Relaxed point defects in Cu2HgSiSeS3 (Cm)

Each is one defect in a periodic cell, named by the atoms that it adds and removes. Nearby atoms may have rearranged, and its site needn't be the most stable one. Unless it was free, the lattice is the bulk crystal's, which may come from another functional.

Si in place of one Se atom (Cu12Hg6S18Se5Si7, charge -1, atomic moments summing to 0.6 μB), loosely relaxed in r2SCAN:
48
Lattice="3.851 -7.823 -5.2205 3.9926 -7.823 5.2045 -7.8436 -7.823 0.016" pbc="T T T"
S 1.865 -9.516 -4.06
S -2.03 -13.436 -4.033
Si -2.048 -11.751 -2.769
Hg 1.946 -11.742 -2.714
Si 1.926 -7.822 -2.699
Hg 1.99 -4.07 -2.644
Hg -2.294 -15.787 -2.446
S 0.205 -15.623 -1.393
S 4.129 -11.635 -1.359
S 0.188 -7.795 -1.357
Se -0.306 -19.53 -1.294
Se 3.655 -15.601 -1.324
S -3.669 -11.739 -1.318
Se -0.284 -11.708 -1.308
Se -4.192 -7.803 -1.268
Se -0.282 -3.886 -1.31
Si 3.575 -7.791 -1.097
Cu 3.906 -13.526 -0.062
Cu 0.027 -21.593 0.01
Cu 3.93 -17.666 -0.03
Cu -0.022 -17.456 -0.031
Cu 0.034 -13.795 -0.045
Cu -3.93 -13.624 0.015
Cu -3.866 -9.885 -0.007
Cu 3.957 -9.788 0.024
Cu -0.013 -9.647 -0.021
Cu 0.035 -5.961 -0.019
Cu -3.936 -5.753 0.029
Cu -0.016 -1.835 0.014
S 1.933 -17.858 1.123
S 5.844 -13.969 1.088
S -5.869 -10.082 1.095
S 1.925 -10.072 1.149
S -1.963 -6.133 1.141
S -1.936 -17.381 1.238
S -1.94 -13.96 1.165
S 1.954 -13.445 1.158
S -1.95 -9.533 1.192
S 1.939 -5.627 1.21
Si 1.923 -3.886 2.448
Si -1.968 -15.657 2.498
Hg 2.035 -15.706 2.545
Si 1.921 -11.764 2.477
Hg 2.06 -7.893 2.533
Si -1.999 -7.822 2.487
Hg -1.906 -11.783 2.586
S -3.611 -15.618 3.893
S 0.293 -11.718 3.892

Si in place of one Cu atom (Cu11Hg6S18Se6Si7, charge +3), loosely relaxed in r2SCAN:
48
Lattice="3.851 -7.823 -5.2205 3.9926 -7.823 5.2045 -7.8436 -7.823 0.016" pbc="T T T"
S -2.173 -13.49 -4.082
S 1.888 -9.553 -4.027
Hg 1.939 -11.854 -2.672
Si -2.122 -11.677 -2.732
Si 1.922 -7.889 -2.732
Hg -1.946 -15.974 -2.5
Hg -5.898 -11.505 -2.497
S 0.257 -7.758 -1.382
Se -0.223 -19.6 -1.289
S 0.206 -15.637 -1.306
Se -0.325 -11.757 -1.344
S -3.72 -11.737 -1.309
S 4.121 -11.682 -1.335
Se -4.178 -7.834 -1.278
Se 3.668 -7.764 -1.296
Se -0.27 -3.874 -1.263
Se 3.588 -15.609 -1.22
Cu -0.011 -9.667 -0.073
Si -0.028 -21.548 -0.049
Cu 3.958 -17.697 -0.002
Cu 0.039 -13.778 0.011
Cu -3.963 -13.577 0.031
Cu 3.95 -13.518 -0.023
Cu -3.885 -9.893 0.011
Cu 3.927 -9.826 -0.035
Cu -0.026 -5.963 0.007
Cu -4.006 -5.809 -0.016
Cu -0.029 -17.482 0.056
Cu -0.012 -1.821 0.055
S 1.938 -17.864 1.116
S -1.993 -13.886 1.144
S 5.961 -13.898 1.09
S 1.939 -10.08 1.097
S -2.036 -6.162 1.137
S -2.028 -17.252 1.19
S 1.984 -13.438 1.175
S -5.861 -10.149 1.163
S -1.962 -9.519 1.165
S 1.926 -5.702 1.183
Hg -1.638 -11.708 2.403
Hg 1.78 -7.971 2.421
Hg 2.058 -15.674 2.531
Si -1.912 -15.549 2.48
Si 1.955 -11.749 2.488
Si -2.001 -7.834 2.503
Si 1.86 -4.021 2.473
S 0.342 -11.726 3.937
S -3.666 -15.538 3.975

Si in place of one Cu atom (Cu11Hg6S18Se6Si7, charge +2, atomic moments summing to 0.7 μB), relaxed in r2SCAN:
48
Lattice="3.851 -7.823 -5.2205 3.9926 -7.823 5.2045 -7.8436 -7.823 0.016" pbc="T T T"
S -1.936 -13.447 -3.983
S 1.877 -9.543 -4.017
Hg 1.927 -11.84 -2.671
Si -2.032 -11.69 -2.705
Si 1.85 -7.861 -2.724
Hg -1.959 -15.869 -2.564
Hg -5.881 -11.624 -2.556
S 4.125 -11.688 -1.352
Se -0.243 -19.563 -1.318
S 0.204 -15.62 -1.314
Se 3.598 -15.624 -1.252
S -3.687 -11.726 -1.327
Se -0.277 -11.698 -1.265
Se -4.203 -7.813 -1.28
S 0.219 -7.799 -1.332
Se 3.633 -7.766 -1.309
Se -0.271 -3.882 -1.267
Si -0.019 -21.609 0.027
Cu 3.954 -17.691 0.007
Cu -0.008 -17.487 0.014
Cu 0.021 -13.764 0.005
Cu -3.953 -13.569 0.006
Cu 3.837 -13.532 -0.045
Cu -3.897 -9.882 -0.005
Cu 3.939 -9.834 -0.047
Cu -0.021 -9.649 0.018
Cu 0.026 -5.961 -0.005
Cu -3.894 -5.767 -0.02
Cu -0.039 -1.809 0.017
S 1.946 -17.869 1.13
S -1.999 -13.933 1.128
S -5.892 -10.1 1.141
S 1.958 -10.066 1.11
S -1.964 -6.161 1.146
S -1.987 -17.314 1.156
S 5.736 -13.925 1.151
S 1.93 -13.439 1.205
S -1.988 -9.536 1.195
S 1.949 -5.664 1.181
Hg -1.716 -11.772 2.45
Hg 1.837 -7.929 2.445
Hg 2.041 -15.696 2.545
Si -1.938 -15.617 2.452
Si 1.953 -11.733 2.487
Si -2.003 -7.838 2.501
Si 1.88 -3.967 2.458
S -3.671 -15.628 3.851
S 0.329 -11.698 3.911

Si in place of one Hg atom (Cu12Hg5S18Se6Si7, charge +2), loosely relaxed in r2SCAN:
48
Lattice="3.851 -7.823 -5.2205 3.9926 -7.823 5.2045 -7.8436 -7.823 0.016" pbc="T T T"
S 1.906 -9.541 -4.085
S -2.029 -13.71 -3.945
Si 1.927 -7.823 -2.842
Si -1.956 -15.63 -2.723
Si -2.07 -11.782 -2.664
Hg 1.977 -11.815 -2.728
Hg -1.84 -7.914 -2.668
S -0.06 -15.637 -1.527
Se -3.947 -15.617 -1.434
Se -4.157 -7.81 -1.382
Se -0.219 -19.522 -1.275
Se 3.483 -15.63 -1.303
S -3.741 -11.713 -1.32
Se -0.254 -11.729 -1.308
S 4.134 -11.694 -1.347
S 0.38 -7.794 -1.332
Se -0.269 -3.866 -1.294
Cu -0.011 -13.82 -0.065
Cu 0.063 -21.635 -0.017
Cu 3.942 -17.693 -0.027
Cu -0.034 -17.443 -0.041
Cu -3.935 -13.574 0.004
Cu 3.882 -13.569 -0.037
Cu -3.965 -9.803 -0.016
Cu 3.946 -9.841 -0.038
Cu -0.011 -9.667 -0.038
Cu 0.045 -5.939 -0.037
Cu -3.965 -5.811 -0.04
Cu 0.05 -1.793 -0.013
S 1.925 -18.001 1.104
S -1.983 -13.962 1.116
S 5.875 -13.949 1.061
S 1.945 -10.036 1.111
S -1.991 -9.568 1.117
S -1.984 -6.143 1.068
S -1.973 -17.363 1.156
S 1.933 -13.467 1.153
S 1.957 -5.494 1.16
S -5.876 -9.733 1.307
Si -1.987 -15.66 2.44
Si -2.041 -7.849 2.353
Hg -1.846 -11.821 2.528
Hg 5.92 -11.788 2.494
Si 1.943 -11.747 2.452
Hg 1.939 -7.886 2.57
Si 1.967 -3.876 2.553
S -3.648 -15.613 3.821
S 0.302 -11.716 3.874

Si in place of one Hg atom (Cu12Hg5S18Se6Si7, charge +1, atomic moments summing to 0.6 μB), relaxed in r2SCAN:
48
Lattice="3.851 -7.823 -5.2205 3.9926 -7.823 5.2045 -7.8436 -7.823 0.016" pbc="T T T"
S 1.908 -9.547 -4.079
S -2.043 -13.462 -3.944
Si -1.942 -15.649 -2.964
Si 1.952 -7.834 -2.818
Hg 1.968 -11.802 -2.683
Si -2.082 -11.672 -2.7
Hg -1.898 -7.834 -2.635
S -0.081 -15.63 -1.554
Se -3.903 -15.64 -1.488
Se -0.243 -19.54 -1.269
Se 3.493 -15.624 -1.31
S -3.729 -11.69 -1.312
Se -0.277 -11.685 -1.304
S 4.15 -11.747 -1.348
Se -4.193 -7.797 -1.299
S 0.37 -7.801 -1.346
Se -0.276 -3.904 -1.312
Cu -0.038 -17.424 -0.054
Cu -0.043 -13.82 -0.096
Cu -3.906 -13.623 -0.057
Cu 3.986 -9.85 -0.079
Cu 0.072 -21.62 0
Cu 3.948 -17.686 -0.029
Cu 3.88 -13.59 -0.008
Cu -3.947 -9.841 0.021
Cu 0.011 -9.65 -0.016
Cu 0.044 -5.964 -0.022
Cu -3.978 -5.747 -0.003
Cu 0.056 -1.855 0
S 1.927 -17.842 1.122
S -1.984 -13.968 1.139
S 5.875 -13.96 1.078
S 1.902 -13.447 1.143
S 1.981 -10.033 1.106
S -1.974 -9.545 1.139
S -1.988 -6.129 1.083
S -1.966 -17.354 1.178
S 1.986 -5.639 1.156
S -5.886 -10 1.277
Si 1.936 -11.735 2.445
Si -2.073 -7.83 2.389
Si -1.99 -15.658 2.479
Hg -1.877 -11.811 2.537
Hg 5.942 -11.792 2.507
Si 1.967 -3.976 2.512
Hg 1.959 -7.898 2.573
S -3.64 -15.635 3.874
S 0.295 -11.699 3.862

Hg in place of one Cu atom (Cu23Hg13S36Se12Si12, charge +1), relaxed in r2SCAN:
96
Lattice="-11.8362 0 -5.1884 -0.1416 7.823 -10.4249 -0.1416 -7.823 -10.4249" pbc="T T T"
Hg -10.118 -0.192 -23.405
S -7.909 0.019 -22.161
Se -4.51 -0.004 -22.085
Cu -12.04 -2.038 -20.844
Cu -8.111 -1.834 -20.828
Cu -8.127 1.879 -20.838
S -6.164 -2.24 -19.681
S -10.094 -1.68 -19.69
S -10.105 1.682 -19.688
S -6.203 2.219 -19.659
Hg -9.922 -3.93 -18.425
Si -10.125 0.003 -18.345
Hg -6.167 -0.021 -18.33
Si -2.326 -0.039 -18.331
Hg -10.063 3.888 -18.315
S -7.83 -3.9 -16.962
S -11.784 0.022 -16.983
S -3.974 -0.029 -16.968
S -7.868 3.919 -16.971
Se -4.417 -3.915 -16.891
Se -8.363 0.011 -16.889
Se -0.534 0.023 -16.905
Se -4.461 3.894 -16.864
Hg -11.95 -5.931 -15.678
Cu -7.963 -5.753 -15.658
Cu -8.027 -2.038 -15.632
Cu -4.161 -1.848 -15.614
Cu -11.967 1.835 -15.601
Cu -4.149 1.816 -15.623
Cu -8.075 2.083 -15.62
Cu -0.234 2.074 -15.615
Cu -8.027 5.77 -15.63
Cu -11.935 -1.736 -15.548
S -6.049 -6.155 -14.473
S -9.996 -2.231 -14.455
S -2.196 -2.217 -14.507
S -6.122 1.674 -14.475
S -2.201 2.201 -14.475
S -10.022 5.561 -14.486
S -6.108 -1.704 -14.444
S -10.029 2.197 -14.447
S -6.106 6.121 -14.443
S -9.816 -5.65 -14.306
Si -2.238 -3.896 -13.175
Si -10.009 -3.889 -13.091
Hg -6.07 -3.949 -13.126
Hg -9.985 -0.014 -13.072
Si -6.135 -0.004 -13.131
Hg -2.16 -0.017 -13.112
Si -10.056 3.887 -13.127
Hg -6.069 3.871 -13.106
Si -2.217 3.89 -13.149
S -11.689 -3.933 -11.755
S -3.858 -3.9 -11.774
Se -0.383 -3.692 -11.834
S -7.782 0.02 -11.757
S -11.703 3.923 -11.751
S -3.866 3.913 -11.777
Se -4.361 0.014 -11.684
Se -8.281 3.928 -11.682
Se -0.44 3.867 -11.706
Se -8.244 -3.877 -11.649
Cu -4.143 -5.731 -10.448
Cu -11.863 -2.078 -10.43
Cu -4.03 -2.044 -10.434
Cu -7.93 -1.802 -10.412
Cu -7.955 1.879 -10.422
Cu -11.895 2.075 -10.425
Cu -4.075 2.084 -10.416
Cu -4.044 5.74 -10.413
Cu -0.155 5.896 -10.415
S -5.997 -2.225 -9.251
S -9.912 -1.721 -9.274
S -2.094 -1.675 -9.266
S -9.949 1.663 -9.27
S -2.118 1.685 -9.27
S -2.111 6.117 -9.253
S -6.027 2.211 -9.242
S -2.291 -6.104 -9.144
Si -9.952 -0.041 -7.954
Si -6.072 -3.91 -7.915
Hg -5.991 -0.013 -7.892
Si -2.138 0.009 -7.927
Si -6.04 3.902 -7.917
Hg -2.069 3.875 -7.891
Hg -2.096 -3.783 -7.792
S -11.679 -0.206 -6.681
S -3.788 -0.019 -6.556
Se -8.213 0.001 -6.466
Se -0.367 -0.003 -6.474
Cu -4.008 -1.843 -5.191
Cu -3.941 1.834 -5.236
S -2.022 -2.266 -4.091
S -2.01 2.22 -4.052
Hg -2.146 -0.042 -2.812
Si -5.987 -0.009 -2.701
